Relaxed structures from a DFT study of Ni on W's site at the 1/2⟨111⟩ screw dislocation in W (Im-3m)

They can include metastable forms and reference structures, such as a clean host or a free molecule. Learned potentials proposed many of the starting structures, and made any amorphous part.

The defect in the dipole's cell (NiW692), relaxed in PBEsol with the first 510 atoms held:
693
Lattice="27.0911 -24.573 1.3645 27.0911 24.573 -1.3645 0 0 8.1959" pbc="T T T"
W 27.739 21.22 -1.048
W 14.846 12.286 -0.56
W 38.057 12.286 -0.622
W 18.725 10.058 -0.394
W 34.188 10.056 -0.444
W 18.725 14.513 -0.394
W 34.188 14.516 -0.444
W 18.73 5.598 -0.292
W 22.596 7.825 -0.271
W 30.321 7.82 -0.297
W 26.46 10.053 -0.285
W 22.595 12.285 -0.315
W 30.324 12.285 -0.341
W 26.46 14.517 -0.285
W 22.596 16.746 -0.27
W 30.321 16.75 -0.297
W 30.312 3.35 -0.165
W 26.457 5.587 -0.202
W 26.457 18.983 -0.201
W 30.312 21.222 -0.164
W 18.73 1.13 -0.056
W 9.648 3.382 -0.082
W 22.593 3.359 -0.137
W 44.512 5.593 -0.102
W 26.447 1.117 -0.048
W 26.448 23.455 -0.047
W 40.648 3.377 0.072
W 9.663 7.834 0.073
W 18.719 -3.354 0.215
W 34.16 -3.37 0.227
W 14.889 -1.138 0.218
W 38.027 -1.144 0.23
W 40.638 7.83 0.151
W 47.11 -3.366 0.29
W 13.558 5.616 0.33
W 13.552 10.061 0.293
W 4.501 -1.111 0.377
W 43.255 -1.134 0.372
W 50.966 -1.122 0.412
W 36.764 5.599 0.416
W 36.767 10.057 0.356
W 36.767 14.515 0.355
W 14.84 -5.6 0.491
W 8.349 1.134 0.536
W 47.103 1.11 0.531
W 17.436 7.83 0.506
W 32.897 7.823 0.546
W 17.432 12.285 0.46
W 32.9 12.285 0.502
W 32.897 16.749 0.546
W 38.052 -10.062 0.614
W 38.046 -5.617 0.577
W 21.306 10.056 0.584
W 29.036 10.053 0.603
W 25.172 12.285 0.616
W 21.306 14.514 0.584
W 29.035 14.518 0.603
W 13.577 1.143 0.677
W 36.715 1.137 0.689
W 17.444 3.369 0.681
W 32.885 3.353 0.693
W 21.307 5.595 0.679
W 29.031 5.586 0.688
W 25.172 7.822 0.658
W 25.172 16.748 0.659
W 21.307 18.976 0.68
W 29.031 18.985 0.689
W 10.966 -7.831 0.756
W 41.941 -7.835 0.835
W 10.956 -3.378 0.835
W 25.167 3.355 0.781
W 43.236 3.365 0.773
W 25.166 21.217 0.783
W 21.302 1.125 0.865
W 29.02 1.113 0.852
W 8.365 5.604 0.854
W 43.219 7.826 0.924
W 7.092 -5.594 1.009
W 41.956 -3.383 0.989
W 17.446 -1.116 1.026
W 25.157 -1.118 0.955
W 32.874 -1.131 0.963
W 45.821 -5.601 1.074
W 39.346 1.143 1.141
W 12.257 3.415 1.137
W 39.347 5.603 1.138
W 12.257 7.837 1.137
W 39.348 10.059 1.138
W 49.684 -3.36 1.23
W 7.067 -1.116 1.246
W 17.422 -5.593 1.263
W 36.739 -3.383 1.285
W 45.821 -1.131 1.311
W 16.141 10.059 1.327
W 35.477 12.286 1.317
W 16.141 14.512 1.328
W 36.754 -7.834 1.438
W 13.556 -3.378 1.437
W 3.211 1.126 1.408
W 49.675 1.114 1.422
W 16.149 5.603 1.419
W 35.477 7.826 1.351
W 35.476 16.746 1.351
W 13.547 -12.287 1.528
W 13.547 -7.831 1.515
W 35.459 3.365 1.501
W 20.017 7.828 1.501
W 23.884 10.054 1.53
W 31.611 10.053 1.461
W 20.015 12.285 1.454
W 27.748 12.285 1.518
W 23.884 14.516 1.531
W 31.611 14.518 1.461
W 20.017 16.743 1.502
W 10.935 1.141 1.594
W 41.98 1.137 1.584
W 7.069 3.37 1.591
W 45.81 3.354 1.582
W 23.882 5.591 1.617
W 31.605 5.588 1.551
W 27.747 7.82 1.56
W 27.747 16.75 1.561
W 23.882 18.98 1.618
W 31.605 18.983 1.552
W 40.643 -10.062 1.658
W 40.648 -5.617 1.696
W 16.163 1.133 1.737
W 31.592 1.111 1.744
W 20.019 3.365 1.655
W 27.739 3.351 1.683
W 27.739 21.22 1.684
W 9.673 -5.6 1.781
W 23.876 1.121 1.778
W 27.728 -23.452 1.859
W 44.527 -7.831 1.871
W 20.012 -1.111 1.896
W 27.729 -1.121 1.861
W 35.441 -1.134 1.903
W 10.956 5.617 1.943
W 41.931 5.599 1.859
W 41.928 10.058 1.919
W 44.535 -3.37 2.048
W 40.669 -1.142 2.046
W 5.793 -3.355 2.058
W 16.145 -3.365 2.138
W 9.624 -1.138 2.056
W 38.057 7.83 2.124
W 38.057 12.286 2.11
W 35.455 -5.603 2.22
W 1.929 -1.114 2.218
W 48.393 -1.127 2.232
W 38.048 3.378 2.202
W 14.85 7.834 2.201
W 14.846 12.286 2.172
W 16.128 -7.826 2.288
W 5.783 1.13 2.329
W 52.247 1.117 2.321
W 18.725 10.058 2.338
W 34.188 10.056 2.288
W 18.725 14.513 2.338
W 34.188 14.516 2.288
W 44.537 1.116 2.394
W 14.865 3.382 2.354
W 18.73 5.598 2.44
W 34.182 5.592 2.377
W 30.321 7.82 2.435
W 26.46 10.053 2.447
W 22.595 12.285 2.417
W 30.324 12.285 2.391
W 26.46 14.517 2.447
W 30.321 16.75 2.435
W 39.348 -12.287 2.501
W 12.256 -10.059 2.502
W 39.347 -7.838 2.502
W 12.257 -5.603 2.502
W 39.347 -3.416 2.502
W 12.258 -1.144 2.499
W 26.457 5.587 2.53
W 22.596 7.825 2.461
W 22.596 16.746 2.462
W 26.457 18.983 2.531
W 34.158 1.115 2.613
W 9.648 3.382 2.65
W 22.593 3.359 2.595
W 30.312 3.35 2.567
W 44.512 5.593 2.63
W 30.312 21.222 2.568
W 18.73 1.13 2.676
W 26.447 1.117 2.684
W 26.448 23.455 2.685
W 43.239 -5.604 2.786
W 22.584 -1.114 2.787
W 30.302 -1.126 2.774
W 40.648 3.377 2.804
W 9.663 7.834 2.805
W 8.368 -3.366 2.867
W 18.719 -3.354 2.947
W 40.638 7.83 2.883
W 34.16 -3.37 2.959
W 47.11 -3.366 3.022
W 14.889 -1.138 2.95
W 38.027 -1.144 2.962
W 13.552 10.061 3.025
W 4.501 -1.111 3.109
W 43.255 -1.134 3.104
W 50.966 -1.122 3.144
W 13.558 5.616 3.062
W 36.764 5.599 3.148
W 36.767 10.057 3.088
W 36.767 14.515 3.087
W 14.84 -5.6 3.223
W 17.436 7.83 3.238
W 17.432 12.285 3.192
W 32.9 12.285 3.234
W 38.052 -14.512 3.345
W 14.837 -10.058 3.283
W 38.052 -10.062 3.346
W 38.046 -5.617 3.309
W 8.349 1.134 3.268
W 47.103 1.11 3.263
W 32.897 7.823 3.278
W 21.306 10.056 3.316
W 29.036 10.053 3.335
W 25.172 12.285 3.348
W 21.306 14.514 3.316
W 29.035 14.518 3.335
W 32.897 16.749 3.278
W 13.577 1.143 3.409
W 36.715 1.138 3.421
W 17.444 3.369 3.413
W 32.885 3.353 3.425
W 21.307 5.595 3.411
W 29.031 5.586 3.42
W 25.172 7.822 3.39
W 25.172 16.748 3.391
W 21.307 18.976 3.412
W 29.031 18.985 3.421
W 10.966 -7.831 3.488
W 25.167 3.355 3.513
W 43.236 3.365 3.505
W 25.166 21.217 3.515
W 41.941 -7.835 3.567
W 10.956 -3.378 3.567
W 21.302 1.125 3.597
W 29.02 1.113 3.584
W 8.365 5.604 3.586
W 7.092 -5.594 3.741
W 41.956 -3.383 3.721
W 25.157 -1.118 3.687
W 32.874 -1.131 3.695
W 43.219 7.826 3.656
W 45.821 -5.601 3.806
W 17.446 -1.116 3.758
W 39.346 1.143 3.873
W 12.257 3.415 3.869
W 39.347 5.603 3.87
W 12.257 7.837 3.869
W 39.348 10.059 3.87
W 17.422 -5.593 3.995
W 36.739 -3.383 4.017
W 49.684 -3.36 3.962
W 7.067 -1.116 3.978
W 45.821 -1.131 4.042
W 35.477 12.286 4.049
W 3.211 1.126 4.14
W 35.477 7.826 4.083
W 16.141 10.059 4.059
W 16.141 14.512 4.06
W 35.476 16.746 4.083
W 13.547 -7.831 4.247
W 36.754 -7.834 4.17
W 13.556 -3.378 4.169
W 49.675 1.114 4.154
W 35.459 3.365 4.233
W 16.149 5.603 4.151
W 20.017 7.828 4.233
W 31.611 10.053 4.193
W 20.015 12.285 4.186
W 31.611 14.518 4.193
W 20.017 16.743 4.234
W 13.547 -12.287 4.26
W 10.935 1.141 4.326
W 41.98 1.137 4.316
W 7.069 3.37 4.323
W 45.811 3.354 4.314
W 23.882 5.591 4.349
W 31.605 5.588 4.283
W 27.747 7.82 4.292
W 23.884 10.054 4.262
W 27.748 12.285 4.25
W 23.884 14.516 4.263
W 27.747 16.75 4.293
W 31.605 18.983 4.283
W 40.643 -10.062 4.39
W 40.648 -5.617 4.428
W 20.019 3.365 4.387
W 27.739 3.351 4.415
W 23.882 18.98 4.35
W 27.739 21.22 4.416
W 9.673 -5.6 4.513
W 16.163 1.133 4.469
W 23.876 1.121 4.51
W 31.592 1.111 4.475
W 27.728 -23.452 4.591
W 44.527 -7.831 4.603
W 20.012 -1.111 4.628
W 27.729 -1.121 4.593
W 35.441 -1.134 4.635
W 41.931 5.599 4.591
W 10.956 5.617 4.675
W 41.928 10.058 4.651
W 5.793 -3.355 4.79
W 44.535 -3.37 4.78
W 9.624 -1.138 4.788
W 40.669 -1.142 4.778
W 38.057 12.286 4.842
W 16.145 -3.365 4.87
W 38.048 3.378 4.934
W 14.85 7.834 4.933
W 38.057 7.83 4.856
W 14.846 12.286 4.904
W 16.128 -7.827 5.02
W 35.455 -5.603 4.952
W 1.929 -1.114 4.95
W 48.393 -1.127 4.964
W 34.188 10.056 5.02
W 34.188 14.516 5.02
W 5.783 1.13 5.061
W 44.537 1.116 5.126
W 52.247 1.117 5.053
W 14.865 3.382 5.086
W 34.182 5.592 5.109
W 18.725 10.058 5.07
W 22.595 12.285 5.149
W 30.324 12.285 5.123
W 18.725 14.513 5.07
W 39.348 -12.287 5.233
W 12.256 -10.059 5.234
W 39.347 -7.838 5.234
W 12.257 -5.603 5.234
W 39.347 -3.416 5.234
W 12.258 -1.144 5.231
W 18.73 5.598 5.172
W 22.596 7.825 5.193
W 30.321 7.82 5.167
W 26.46 10.053 5.179
W 26.46 14.517 5.179
W 22.596 16.746 5.194
W 30.321 16.75 5.167
W 34.158 1.115 5.345
W 22.593 3.359 5.327
W 30.312 3.35 5.299
W 26.457 5.587 5.262
W 26.457 18.983 5.263
W 30.312 21.222 5.3
W 18.73 1.13 5.408
W 26.447 1.117 5.416
W 9.648 3.382 5.382
W 44.512 5.593 5.362
W 26.448 23.455 5.417
W 43.239 -5.604 5.518
W 22.584 -1.114 5.519
W 30.302 -1.126 5.506
W 40.648 3.377 5.536
W 9.663 7.834 5.537
W 8.368 -3.366 5.599
W 40.638 7.83 5.615
W 18.719 -3.354 5.679
W 34.16 -3.37 5.691
W 14.889 -1.138 5.682
W 38.027 -1.144 5.694
W 47.11 -3.366 5.754
W 4.501 -1.111 5.841
W 43.255 -1.134 5.836
W 13.558 5.616 5.794
W 13.552 10.061 5.757
W 36.767 10.057 5.819
W 36.767 14.515 5.819
W 50.966 -1.122 5.876
W 36.764 5.599 5.88
W 17.432 12.285 5.924
W 14.837 -10.058 6.015
W 14.84 -5.6 5.955
W 38.046 -5.617 6.041
W 8.349 1.134 6
W 47.103 1.11 5.995
W 17.436 7.83 5.97
W 32.897 7.823 6.01
W 21.306 10.056 6.048
W 32.9 12.285 5.966
W 21.306 14.514 6.048
W 32.897 16.749 6.01
W 38.052 -14.512 6.077
W 38.052 -10.062 6.078
W 13.577 1.143 6.141
W 17.444 3.369 6.145
W 21.307 5.595 6.143
W 25.172 7.822 6.122
W 29.036 10.053 6.067
W 25.172 12.285 6.08
W 29.035 14.518 6.067
W 25.172 16.748 6.123
W 21.307 18.976 6.144
W 10.966 -7.831 6.22
W 36.715 1.138 6.153
W 25.167 3.355 6.245
W 32.885 3.353 6.157
W 43.236 3.365 6.237
W 29.031 5.586 6.152
W 29.031 18.985 6.153
W 25.166 21.217 6.247
W 41.941 -7.835 6.299
W 10.956 -3.378 6.299
W 21.302 1.125 6.329
W 29.02 1.113 6.316
W 8.365 5.604 6.318
W 25.157 -1.118 6.419
W 32.874 -1.131 6.427
W 43.219 7.826 6.388
W 7.092 -5.594 6.473
W 45.821 -5.601 6.538
W 41.956 -3.383 6.453
W 17.446 -1.116 6.49
W 39.346 1.143 6.604
W 12.257 3.415 6.601
W 39.347 5.603 6.602
W 12.257 7.837 6.601
W 39.348 10.059 6.602
W 17.422 -5.593 6.727
W 36.739 -3.383 6.749
W 49.684 -3.36 6.693
W 7.067 -1.116 6.71
W 45.821 -1.131 6.774
W 35.477 7.826 6.815
W 16.141 10.059 6.791
W 35.477 12.286 6.781
W 16.141 14.512 6.792
W 35.476 16.746 6.815
W 36.754 -7.834 6.902
W 13.556 -3.378 6.901
W 3.211 1.126 6.872
W 49.675 1.114 6.886
W 16.149 5.603 6.883
W 31.611 10.053 6.925
W 20.015 12.285 6.918
W 31.611 14.518 6.926
W 13.547 -12.287 6.992
W 13.547 -7.831 6.979
W 41.98 1.137 7.048
W 35.459 3.365 6.965
W 45.81 3.354 7.046
W 31.605 5.588 7.015
W 20.017 7.828 6.965
W 27.747 7.82 7.024
W 23.884 10.054 6.994
W 27.748 12.285 6.982
W 23.884 14.516 6.995
W 20.017 16.743 6.966
W 27.747 16.75 7.025
W 31.605 18.983 7.016
W 40.643 -10.062 7.122
W 10.935 1.141 7.058
W 7.069 3.37 7.055
W 20.019 3.365 7.119
W 27.739 3.351 7.147
W 23.882 5.591 7.081
W 23.882 18.98 7.082
W 9.673 -5.6 7.245
W 40.648 -5.617 7.16
W 16.163 1.133 7.201
W 23.876 1.121 7.242
W 31.592 1.111 7.208
W 27.728 -23.452 7.323
W 44.527 -7.831 7.335
W 27.729 -1.121 7.325
W 41.931 5.599 7.323
W 20.012 -1.111 7.36
W 35.441 -1.134 7.367
W 10.956 5.617 7.407
W 41.928 10.058 7.383
W 5.793 -3.355 7.522
W 44.535 -3.37 7.512
W 9.624 -1.138 7.52
W 40.669 -1.142 7.51
W 16.145 -3.365 7.602
W 38.057 7.83 7.588
W 35.455 -5.603 7.684
W 1.929 -1.114 7.682
W 48.393 -1.127 7.696
W 38.048 3.378 7.666
W 14.85 7.834 7.665
W 16.128 -7.827 7.752
W 5.783 1.13 7.793
W 52.247 1.117 7.785
W 14.865 3.382 7.819
W 34.182 5.592 7.841
W 44.537 1.116 7.858
W 39.348 -12.287 7.966
W 12.256 -10.059 7.966
W 39.347 -7.838 7.966
W 12.257 -5.603 7.966
W 39.347 -3.416 7.966
W 12.258 -1.144 7.963
W 34.158 1.115 8.077
W 43.239 -5.604 8.25
W 30.302 -1.126 8.238
W 8.368 -3.366 8.331
W 22.584 -1.114 8.251
W 14.837 -10.058 8.748
W 38.052 -14.512 8.809
W 4.493 3.367 0.618
W 47.091 5.591 0.723
W 29.011 -3.361 1.044
W 25.148 -18.98 1.107
W 25.148 -5.592 1.108
W 21.293 -3.353 1.072
W 32.873 -18.972 1.198
W 21.287 -16.748 1.204
W 29.007 -16.745 1.176
W 25.159 -14.49 1.209
W 21.285 -12.286 1.248
W 28.972 -12.286 1.244
W 25.159 -10.082 1.209
W 21.287 -7.824 1.204
W 29.007 -7.827 1.177
W 32.873 -5.6 1.199
W 32.874 -14.512 1.301
W 32.874 -10.061 1.301
W 17.417 -14.516 1.35
W 17.418 -10.057 1.35
W 36.756 -12.287 1.467
W 23.866 -21.218 1.955
W 27.72 -18.975 2.022
W 27.721 -5.597 2.022
W 23.866 -3.354 1.956
W 31.584 -3.367 1.985
W 23.86 -16.747 2.076
W 31.583 -16.74 2.138
W 27.714 -14.513 2.11
W 23.869 -12.286 2.126
W 27.714 -10.058 2.111
W 23.86 -7.825 2.077
W 31.583 -7.832 2.139
W 20 -5.59 2.088
W 19.999 -14.517 2.178
W 31.585 -12.286 2.185
W 19.999 -10.056 2.178
W 35.461 -14.513 2.311
W 16.129 -12.286 2.322
W 35.462 -10.06 2.312
W 48.384 3.353 2.438
W 26.438 -21.215 2.856
W 26.438 -3.358 2.858
W 22.575 -18.983 2.951
W 30.295 -18.974 2.959
W 26.432 -16.74 2.979
W 22.577 -14.513 3.036
Ni 26.47 -12.285 3.026
W 22.577 -10.058 3.036
W 26.432 -7.832 2.98
W 22.575 -5.589 2.952
W 30.296 -5.598 2.959
W 18.709 -16.749 3.093
W 34.166 -16.741 3.133
W 30.289 -14.51 3.055
W 18.708 -12.286 3.136
W 30.289 -10.062 3.056
W 18.709 -7.825 3.093
W 34.166 -7.832 3.133
W 34.17 -12.286 3.18
W 4.493 3.367 3.35
W 47.091 5.59 3.455
W 29.01 -21.211 3.775
W 25.149 -18.978 3.839
W 25.149 -5.594 3.84
W 21.293 -3.353 3.804
W 29.01 -3.361 3.776
W 32.873 -18.971 3.93
W 21.287 -16.747 3.935
W 29.006 -16.742 3.91
W 25.147 -14.508 3.918
W 25.147 -10.063 3.919
W 21.287 -7.825 3.936
W 29.006 -7.83 3.911
W 32.873 -5.601 3.931
W 32.874 -14.512 4.033
W 21.286 -12.286 3.982
W 29.006 -12.286 3.953
W 32.874 -10.06 4.033
W 17.418 -14.516 4.082
W 17.419 -10.057 4.082
W 36.757 -12.287 4.199
W 23.866 -21.219 4.687
W 23.865 -3.353 4.688
W 31.584 -3.367 4.716
W 27.721 -18.976 4.753
W 23.859 -16.747 4.81
W 27.702 -14.487 4.82
W 23.888 -12.286 4.835
W 27.702 -10.085 4.821
W 23.859 -7.825 4.811
W 20 -5.589 4.82
W 27.721 -5.597 4.754
W 31.583 -16.741 4.869
W 19.997 -14.517 4.909
W 31.588 -12.286 4.919
W 19.997 -10.056 4.91
W 31.583 -7.832 4.87
W 35.463 -14.513 5.043
W 35.463 -10.061 5.044
W 16.129 -12.286 5.053
W 48.384 3.353 5.17
W 26.438 -21.215 5.588
W 26.438 -3.358 5.59
W 22.576 -18.982 5.682
W 30.295 -18.974 5.691
W 26.433 -16.743 5.711
W 26.432 -12.286 5.748
W 26.433 -7.829 5.712
W 22.576 -5.591 5.683
W 30.295 -5.598 5.692
W 18.709 -16.748 5.825
W 22.572 -14.515 5.768
W 30.293 -14.513 5.788
W 22.573 -10.057 5.768
W 30.293 -10.059 5.788
W 18.709 -7.825 5.825
W 34.166 -16.741 5.865
W 18.708 -12.286 5.869
W 34.167 -12.286 5.912
W 34.166 -7.832 5.865
W 4.493 3.367 6.082
W 47.092 5.591 6.187
W 29.01 -21.211 6.507
W 21.293 -3.353 6.536
W 29.01 -3.362 6.508
W 25.148 -18.98 6.571
W 29.001 -16.734 6.637
W 29.001 -7.838 6.638
W 25.147 -5.592 6.572
W 32.873 -18.971 6.662
W 21.286 -16.749 6.667
W 25.147 -14.511 6.651
W 21.294 -12.286 6.709
W 29.002 -12.286 6.684
W 25.147 -10.061 6.651
W 21.286 -7.823 6.668
W 32.872 -5.601 6.664
W 17.419 -14.516 6.815
W 32.876 -14.512 6.765
W 17.419 -10.057 6.814
W 32.876 -10.061 6.766
W 36.757 -12.287 6.931
W 23.867 -21.218 7.419
W 23.866 -3.354 7.42
W 31.584 -3.367 7.448
W 27.722 -18.977 7.485
W 23.864 -16.739 7.545
W 23.864 -7.833 7.546
W 27.722 -5.595 7.486
W 31.584 -16.742 7.601
W 19.996 -14.517 7.642
W 27.715 -14.511 7.576
W 23.863 -12.286 7.589
W 19.997 -10.056 7.642
W 27.716 -10.061 7.576
W 31.584 -7.83 7.602
W 20 -5.591 7.552
W 31.575 -12.286 7.654
W 35.461 -14.513 7.775
W 16.129 -12.286 7.786
W 35.461 -10.061 7.775
W 48.384 3.352 7.902
W 26.438 -21.215 8.321
W 26.438 -3.358 8.322
W 22.575 -18.983 8.414
W 30.294 -18.972 8.423
W 26.431 -16.744 8.442
W 26.431 -7.828 8.443
W 22.575 -5.589 8.415
W 30.294 -5.6 8.424
W 22.574 -14.516 8.499
W 30.293 -14.511 8.519
W 26.431 -12.286 8.495
W 22.574 -10.055 8.5
W 30.293 -10.061 8.52
W 18.709 -16.748 8.557
W 34.166 -16.741 8.597
W 18.709 -12.286 8.601
W 34.169 -12.286 8.643
W 18.709 -7.825 8.557
W 34.166 -7.832 8.598
W 29.011 -21.212 9.238
